Relaxed point defects in SiC (R3m)

Each is one defect in a periodic cell, named by the atoms that it adds and removes. Nearby atoms may have rearranged, and its site needn't be the most stable one. Unless it was free, the lattice is the bulk crystal's, which may come from another functional.

One interstitial F atom (C272FSi272, charge -1), loosely relaxed in r2SCAN:
545
Lattice="-12.3111 0 0 -6.1555 -10.6617 0 -6.1555 3.5539 42.819" pbc="T T T"
C -17 -7.954 1.766
C -13.779 -7.955 1.768
C -10.76 -7.997 1.832
C -7.706 -7.998 1.831
C -15.389 -5.328 1.828
C -12.307 -5.318 1.832
C -9.234 -5.33 1.834
C -6.16 -5.319 1.832
C -13.851 -2.665 1.833
C -10.78 -2.674 1.832
C -7.687 -2.674 1.832
C -4.617 -2.664 1.833
C -9.234 -0.083 1.766
C -12.314 -0.001 1.827
C -6.153 0 1.827
C -3.079 0 1.833
Si -12.297 -7.099 2.444
Si -6.171 -7.1 2.444
Si -9.234 -1.793 2.444
Si -16.909 -9.762 2.462
Si -13.871 -9.762 2.462
Si -10.778 -9.778 2.462
Si -7.691 -9.779 2.462
Si -15.39 -7.131 2.462
Si -9.234 -7.111 2.462
Si -13.858 -4.444 2.462
Si -10.776 -4.44 2.462
Si -7.693 -4.441 2.462
Si -4.612 -4.444 2.462
Si -12.314 -1.77 2.462
Si -6.156 -1.77 2.463
Si -3.079 -1.777 2.462
F -15.391 -8.885 3.114
C -16.992 -9.809 4.408
C -13.789 -9.81 4.408
C -10.766 -9.776 4.364
C -7.704 -9.777 4.364
C -12.306 -7.105 4.352
C -9.234 -7.109 4.36
C -6.164 -7.104 4.353
C -15.391 -7.036 4.408
C -13.85 -4.435 4.364
C -10.774 -4.442 4.36
C -7.696 -4.443 4.36
C -4.619 -4.434 4.364
C -12.319 -1.783 4.364
C -9.235 -1.785 4.353
C -6.15 -1.783 4.365
C -3.079 -1.777 4.362
Si -16.934 -7.992 4.989
Si -13.845 -7.993 4.989
Si -10.774 -7.996 4.978
Si -7.694 -7.997 4.977
Si -15.389 -5.302 5.008
Si -12.313 -5.331 4.977
Si -9.234 -5.331 4.978
Si -6.154 -5.331 4.977
Si -13.85 -2.666 4.982
Si -10.773 -2.663 4.977
Si -7.694 -2.663 4.977
Si -4.617 -2.665 4.982
Si -12.337 -0.014 5.007
Si -9.234 -0.005 4.989
Si -6.131 -0.014 5.008
Si -3.079 0.001 4.982
C -16.933 -7.994 6.886
C -13.847 -7.995 6.887
C -10.772 -7.998 6.875
C -7.695 -7.998 6.875
C -15.389 -5.316 6.898
C -12.313 -5.33 6.875
C -9.234 -5.331 6.874
C -6.156 -5.33 6.875
C -13.853 -2.665 6.88
C -10.773 -2.665 6.875
C -7.694 -2.666 6.874
C -4.616 -2.664 6.88
C -12.325 -0.008 6.898
C -9.233 -0.005 6.886
C -6.143 -0.008 6.898
C -3.079 -0.003 6.88
Si -18.468 -8.886 7.506
Si -15.39 -8.885 7.502
Si -12.309 -8.886 7.506
Si -9.233 -8.886 7.501
Si -16.927 -6.216 7.506
Si -13.851 -6.217 7.506
Si -10.773 -6.22 7.498
Si -7.694 -6.22 7.499
Si -12.312 -3.553 7.5
Si -9.233 -3.552 7.499
Si -6.154 -3.553 7.502
Si -15.389 -3.549 7.515
Si -13.854 -0.89 7.514
Si -10.774 -0.888 7.506
Si -7.691 -0.889 7.506
Si -4.613 -0.891 7.515
C -18.468 -8.885 9.406
C -15.389 -8.884 9.404
C -12.309 -8.884 9.407
C -9.232 -8.885 9.403
C -16.928 -6.217 9.406
C -13.849 -6.218 9.407
C -10.772 -6.218 9.4
C -7.695 -6.219 9.4
C -12.311 -3.553 9.402
C -9.234 -3.553 9.401
C -6.155 -3.553 9.404
C -15.388 -3.55 9.412
C -13.853 -0.89 9.412
C -10.773 -0.889 9.406
C -7.694 -0.889 9.407
C -4.613 -0.889 9.413
Si -16.929 -7.996 10.021
Si -13.851 -7.997 10.021
Si -10.771 -7.996 10.021
Si -7.695 -7.996 10.021
Si -15.389 -5.33 10.023
Si -12.311 -5.33 10.021
Si -9.234 -5.331 10.019
Si -6.157 -5.332 10.021
Si -13.85 -2.666 10.027
Si -10.773 -2.665 10.021
Si -7.695 -2.667 10.021
Si -4.617 -2.665 10.026
Si -12.313 -0.001 10.023
Si -9.234 0 10.021
Si -6.156 0 10.023
Si -3.078 -0.001 10.027
C -16.927 -7.996 11.915
C -13.85 -7.996 11.915
C -10.772 -7.996 11.915
C -7.694 -7.996 11.915
C -15.389 -5.33 11.917
C -12.31 -5.331 11.915
C -9.233 -5.33 11.913
C -6.155 -5.331 11.915
C -13.849 -2.666 11.919
C -10.771 -2.666 11.915
C -7.694 -2.665 11.915
C -4.617 -2.666 11.918
C -12.311 0 11.917
C -9.233 0.001 11.915
C -6.155 0 11.916
C -3.077 0.001 11.919
Si -18.467 -7.109 12.54
Si -15.389 -7.108 12.541
Si -12.312 -7.109 12.541
Si -9.234 -7.108 12.54
Si -16.928 -4.443 12.542
Si -13.85 -4.444 12.542
Si -10.773 -4.443 12.54
Si -7.695 -4.443 12.54
Si -15.389 -1.778 12.543
Si -12.311 -1.777 12.542
Si -9.234 -1.777 12.541
Si -6.156 -1.778 12.542
Si -13.85 0.889 12.542
Si -10.773 0.888 12.541
Si -7.695 0.888 12.54
Si -4.617 0.889 12.542
C -18.467 -7.108 14.439
C -15.389 -7.108 14.439
C -12.311 -7.108 14.439
C -9.234 -7.108 14.438
C -16.928 -4.443 14.44
C -13.85 -4.443 14.44
C -10.772 -4.443 14.439
C -7.695 -4.443 14.439
C -15.389 -1.777 14.44
C -12.311 -1.777 14.44
C -9.233 -1.777 14.439
C -6.156 -1.777 14.44
C -13.85 0.889 14.44
C -10.772 0.888 14.439
C -7.695 0.888 14.439
C -4.617 0.889 14.44
Si -16.927 -7.996 15.058
Si -13.849 -7.996 15.058
Si -10.772 -7.996 15.059
Si -7.694 -7.995 15.059
Si -15.388 -5.331 15.059
Si -12.31 -5.331 15.059
Si -9.233 -5.331 15.058
Si -6.155 -5.331 15.059
Si -13.849 -2.665 15.059
Si -10.771 -2.665 15.058
Si -7.694 -2.665 15.059
Si -4.616 -2.665 15.059
Si -12.31 0.001 15.059
Si -9.233 0.001 15.059
Si -6.155 0.001 15.059
Si -3.077 0.001 15.059
C -20.006 -7.997 16.95
C -16.928 -7.997 16.95
C -13.85 -7.997 16.949
C -10.772 -7.997 16.95
C -18.467 -5.331 16.95
C -15.389 -5.332 16.95
C -12.311 -5.331 16.95
C -9.233 -5.331 16.95
C -10.772 -2.666 16.95
C -12.311 0 16.95
C -9.233 -0.001 16.95
C -16.928 -2.666 16.95
C -13.85 -2.666 16.95
C -7.695 -2.666 16.95
C -15.389 0 16.95
C -6.156 0 16.95
Si -18.466 -8.884 17.578
Si -15.388 -8.884 17.577
Si -12.31 -8.884 17.578
Si -9.233 -8.884 17.578
Si -16.927 -6.219 17.578
Si -13.849 -6.219 17.578
Si -10.771 -6.219 17.578
Si -7.694 -6.219 17.578
Si -15.388 -3.554 17.578
Si -12.31 -3.554 17.578
Si -9.233 -3.554 17.578
Si -6.155 -3.554 17.578
Si -13.849 -0.888 17.578
Si -10.771 -0.888 17.578
Si -7.694 -0.888 17.578
Si -4.616 -0.888 17.578
C -18.466 -8.885 19.474
C -15.389 -8.885 19.474
C -12.311 -8.885 19.474
C -9.233 -8.885 19.474
C -16.927 -6.22 19.474
C -13.85 -6.22 19.474
C -10.772 -6.22 19.474
C -7.694 -6.22 19.474
C -15.388 -3.554 19.474
C -12.311 -3.554 19.474
C -9.233 -3.554 19.474
C -6.155 -3.554 19.474
C -13.849 -0.889 19.474
C -10.772 -0.889 19.474
C -7.694 -0.889 19.474
C -4.616 -0.889 19.474
Si -20.006 -7.997 20.095
Si -16.928 -7.997 20.096
Si -13.851 -7.997 20.095
Si -10.773 -7.997 20.095
Si -18.467 -5.332 20.095
Si -15.389 -5.332 20.095
Si -12.312 -5.332 20.095
Si -9.234 -5.332 20.095
Si -16.928 -2.667 20.095
Si -13.85 -2.666 20.095
Si -10.773 -2.666 20.095
Si -7.695 -2.667 20.095
Si -15.389 -0.001 20.095
Si -12.311 -0.001 20.095
Si -9.234 -0.001 20.096
Si -6.156 -0.001 20.095
C -20.005 -7.997 21.984
C -16.927 -7.997 21.985
C -13.85 -7.997 21.984
C -10.772 -7.997 21.984
C -18.466 -5.331 21.984
C -15.388 -5.331 21.984
C -12.311 -5.331 21.984
C -9.233 -5.331 21.984
C -16.927 -2.666 21.984
C -13.85 -2.666 21.984
C -10.772 -2.666 21.984
C -7.694 -2.665 21.984
C -15.389 0 21.984
C -12.311 0 21.984
C -9.233 0 21.985
C -6.155 0 21.984
Si -18.467 -7.109 22.614
Si -15.389 -7.109 22.614
Si -12.311 -7.109 22.614
Si -9.234 -7.109 22.614
Si -16.928 -4.443 22.614
Si -13.85 -4.443 22.614
Si -10.773 -4.443 22.614
Si -7.695 -4.443 22.614
Si -15.389 -1.778 22.614
Si -12.312 -1.778 22.614
Si -9.234 -1.778 22.614
Si -6.156 -1.778 22.614
Si -13.85 0.887 22.614
Si -10.773 0.887 22.614
Si -7.695 0.888 22.614
Si -4.617 0.887 22.614
C -18.467 -7.108 24.508
C -15.389 -7.108 24.508
C -12.311 -7.108 24.508
C -9.233 -7.108 24.508
C -16.928 -4.443 24.508
C -13.85 -4.443 24.508
C -10.772 -4.443 24.508
C -7.695 -4.443 24.508
C -15.389 -1.777 24.508
C -12.311 -1.778 24.508
C -9.233 -1.777 24.508
C -6.156 -1.777 24.508
C -13.85 0.888 24.508
C -10.772 0.888 24.508
C -7.694 0.888 24.509
C -4.617 0.888 24.508
Si -20.005 -7.996 25.132
Si -16.927 -7.996 25.132
Si -13.849 -7.996 25.132
Si -10.772 -7.996 25.132
Si -18.466 -5.33 25.132
Si -15.388 -5.33 25.132
Si -12.31 -5.33 25.132
Si -9.233 -5.33 25.132
Si -16.927 -2.665 25.132
Si -13.849 -2.665 25.132
Si -10.771 -2.665 25.132
Si -7.694 -2.665 25.132
Si -15.388 0 25.132
Si -12.31 0 25.132
Si -9.233 0 25.132
Si -6.155 0 25.132
C -20.005 -7.997 27.019
C -16.928 -7.996 27.019
C -13.85 -7.996 27.019
C -10.772 -7.996 27.019
C -18.466 -5.331 27.018
C -15.388 -5.331 27.018
C -12.311 -5.331 27.018
C -9.233 -5.331 27.018
C -16.927 -2.666 27.019
C -13.849 -2.666 27.019
C -10.772 -2.666 27.018
C -7.694 -2.666 27.018
C -15.388 0 27.019
C -12.311 0 27.019
C -9.233 0 27.019
C -6.155 0 27.019
Si -20.004 -6.219 27.651
Si -16.927 -6.219 27.651
Si -13.849 -6.219 27.651
Si -10.771 -6.219 27.651
Si -18.465 -3.553 27.65
Si -15.388 -3.553 27.651
Si -12.31 -3.553 27.651
Si -9.232 -3.554 27.65
Si -16.926 -0.888 27.651
Si -13.849 -0.888 27.651
Si -10.771 -0.888 27.651
Si -7.693 -0.888 27.651
Si -15.388 1.778 27.651
Si -12.31 1.778 27.651
Si -9.232 1.778 27.651
Si -6.154 1.778 27.651
C -20.005 -6.219 29.543
C -16.927 -6.219 29.543
C -13.849 -6.219 29.543
C -10.771 -6.219 29.543
C -18.466 -3.554 29.542
C -15.388 -3.553 29.543
C -12.31 -3.554 29.543
C -9.232 -3.554 29.542
C -16.927 -0.888 29.543
C -13.849 -0.888 29.543
C -10.771 -0.888 29.543
C -7.694 -0.888 29.543
C -15.388 1.777 29.543
C -12.31 1.777 29.543
C -9.232 1.777 29.543
C -6.154 1.777 29.543
Si -20.005 -7.997 30.169
Si -16.928 -7.997 30.169
Si -13.85 -7.997 30.169
Si -10.772 -7.997 30.169
Si -18.467 -5.331 30.169
Si -15.389 -5.331 30.169
Si -12.311 -5.331 30.169
Si -9.233 -5.331 30.169
Si -16.928 -2.666 30.169
Si -13.85 -2.666 30.169
Si -10.772 -2.666 30.169
Si -7.694 -2.666 30.169
Si -15.389 0 30.169
Si -12.311 0 30.169
Si -9.233 0 30.169
Si -6.155 0 30.169
C -20.005 -7.996 32.054
C -16.928 -7.996 32.054
C -13.85 -7.996 32.053
C -10.772 -7.996 32.054
C -18.466 -5.331 32.053
C -15.389 -5.331 32.053
C -12.311 -5.331 32.054
C -9.233 -5.331 32.053
C -16.928 -2.665 32.053
C -13.85 -2.665 32.054
C -10.772 -2.665 32.054
C -7.694 -2.665 32.053
C -15.389 0 32.054
C -12.311 0 32.054
C -9.233 0 32.054
C -6.155 0 32.054
Si -21.545 -7.108 32.688
Si -18.467 -7.108 32.688
Si -15.389 -7.108 32.688
Si -12.312 -7.108 32.688
Si -20.006 -4.443 32.688
Si -16.928 -4.443 32.688
Si -13.851 -4.443 32.688
Si -10.773 -4.443 32.688
Si -18.467 -1.777 32.688
Si -15.39 -1.778 32.688
Si -12.312 -1.778 32.689
Si -9.234 -1.777 32.688
Si -16.928 0.888 32.689
Si -13.851 0.888 32.689
Si -10.773 0.888 32.688
Si -7.695 0.888 32.688
C -21.545 -7.108 34.578
C -18.467 -7.108 34.578
C -15.39 -7.108 34.578
C -12.311 -7.108 34.578
C -20.006 -4.442 34.578
C -16.928 -4.442 34.578
C -13.851 -4.442 34.578
C -10.773 -4.442 34.578
C -18.467 -1.777 34.578
C -15.39 -1.777 34.579
C -12.312 -1.777 34.579
C -9.234 -1.777 34.578
C -16.928 0.888 34.579
C -13.851 0.888 34.579
C -10.773 0.888 34.578
C -7.695 0.889 34.578
Si -21.544 -5.33 35.207
Si -18.467 -5.33 35.207
Si -15.389 -5.33 35.207
Si -12.311 -5.33 35.207
Si -20.005 -2.665 35.207
Si -16.928 -2.665 35.208
Si -13.85 -2.664 35.208
Si -10.772 -2.665 35.207
Si -18.466 0.001 35.207
Si -15.388 0.001 35.208
Si -12.311 0.001 35.207
Si -9.233 0.001 35.207
Si -16.927 2.666 35.207
Si -13.85 2.666 35.207
Si -10.772 2.666 35.207
Si -7.694 2.666 35.206
C -21.544 -5.33 37.088
C -18.466 -5.33 37.09
C -15.389 -5.33 37.089
C -12.311 -5.33 37.089
C -20.005 -2.664 37.089
C -16.927 -2.665 37.091
C -13.85 -2.664 37.091
C -10.772 -2.664 37.09
C -18.466 0 37.089
C -15.388 0.001 37.091
C -12.311 0.001 37.09
C -9.233 0.001 37.088
C -16.928 2.666 37.09
C -13.849 2.666 37.089
C -10.772 2.666 37.088
C -7.694 2.666 37.088
Si -23.082 -6.218 37.726
Si -20.005 -6.217 37.726
Si -16.926 -6.219 37.725
Si -13.85 -6.218 37.725
Si -21.543 -3.553 37.726
Si -18.465 -3.552 37.727
Si -15.388 -3.552 37.728
Si -12.31 -3.552 37.727
Si -20.005 -0.886 37.725
Si -16.926 -0.887 37.728
Si -13.849 -0.887 37.728
Si -10.771 -0.886 37.726
Si -18.467 1.778 37.725
Si -15.387 1.778 37.727
Si -12.309 1.778 37.726
Si -9.232 1.779 37.725
C -23.083 -6.218 39.613
C -20.004 -6.218 39.613
C -16.924 -6.219 39.612
C -13.851 -6.22 39.612
C -21.543 -3.551 39.613
C -18.465 -3.552 39.615
C -15.388 -3.553 39.619
C -12.31 -3.552 39.615
C -20.004 -0.884 39.612
C -16.927 -0.887 39.618
C -13.849 -0.887 39.619
C -10.77 -0.884 39.613
C -18.468 1.778 39.612
C -15.388 1.778 39.615
C -12.307 1.778 39.613
C -9.232 1.778 39.614
Si -21.544 -5.33 40.248
Si -18.463 -5.332 40.242
Si -15.388 -5.332 40.246
Si -12.314 -5.333 40.242
Si -20.006 -2.66 40.242
Si -16.928 -2.665 40.249
Si -13.849 -2.665 40.249
Si -10.771 -2.661 40.242
Si -18.468 0.002 40.247
Si -15.389 0.002 40.249
Si -12.309 0.002 40.246
Si -9.233 0.002 40.246
Si -16.932 2.665 40.242
Si -13.846 2.665 40.241
Si -10.77 2.666 40.246
Si -7.696 2.666 40.246
C -21.544 -5.33 42.128
C -18.458 -5.334 42.117
C -15.389 -5.332 42.13
C -12.319 -5.335 42.118
C -20.005 -2.655 42.117
C -16.927 -2.664 42.135
C -13.849 -2.665 42.135
C -10.772 -2.655 42.117
C -18.468 0.002 42.131
C -15.389 0.001 42.135
C -12.309 0.002 42.13
C -9.234 0.002 42.13
C -16.936 2.662 42.118
C -13.842 2.661 42.117
C -10.771 2.666 42.13
C -7.697 2.664 42.13
Si -19.991 -4.434 42.744
Si -10.787 -4.433 42.743
Si -15.389 3.537 42.743
Si -18.467 -7.108 42.763
Si -15.389 -7.11 42.763
Si -12.313 -7.108 42.763
Si -16.928 -4.445 42.762
Si -13.851 -4.446 42.762
Si -18.47 -1.775 42.763
Si -15.389 -1.777 42.766
Si -12.309 -1.774 42.763
Si -9.234 -1.777 42.763
Si -16.932 0.89 42.762
Si -13.847 0.89 42.762
Si -10.771 0.89 42.764
Si -7.697 0.889 42.764
